Relaxed surfaces of ThOS (P4/nmm)

Miller indices refer to the conventional cell with roughly a = 4.0 Å, c = 6.7 Å. A slab's termination, or an adsorbate's site, needn't be the most stable one. Unless it was free, the lattice is the bulk crystal's, which may come from another functional.

A (001) slab (4 O, 4 S and 4 Th atoms), relaxed in r2SCAN+rVV10:
12
Lattice="3.9662 0 0 0 3.9662 0 0 0 27.2357" pbc="T T F"
S 2.975 2.975 7.746
Th 0.992 0.992 8.901
O 2.975 0.992 10.248
O 0.992 2.975 10.248
Th 2.975 2.975 11.592
S 0.992 0.992 12.677
S 2.975 2.975 14.559
Th 0.992 0.992 15.644
O 2.975 0.992 16.987
O 0.992 2.975 16.987
Th 2.975 2.975 18.335
S 0.992 0.992 19.49

A (001) slab (6 O, 6 S and 6 Th atoms), relaxed in r2SCAN+rVV10 with the first 8 atoms held:
18
Lattice="3.9662 0 0 0 3.9662 0 0 0 33.9831" pbc="T T F"
S 0.992 0.992 12.678
S 2.975 2.975 14.557
Th 0.992 0.992 15.643
O 2.975 0.992 16.992
O 0.992 2.975 16.992
Th 2.975 2.975 18.34
S 0.992 0.992 19.426
S 2.975 2.975 21.305
S 2.975 2.975 7.746
Th 0.992 0.992 8.901
O 2.975 0.992 10.248
O 0.992 2.975 10.248
Th 2.975 2.975 11.592
Th 0.992 0.992 22.391
O 2.975 0.992 23.735
O 0.992 2.975 23.735
Th 2.975 2.975 25.082
S 0.992 0.992 26.237
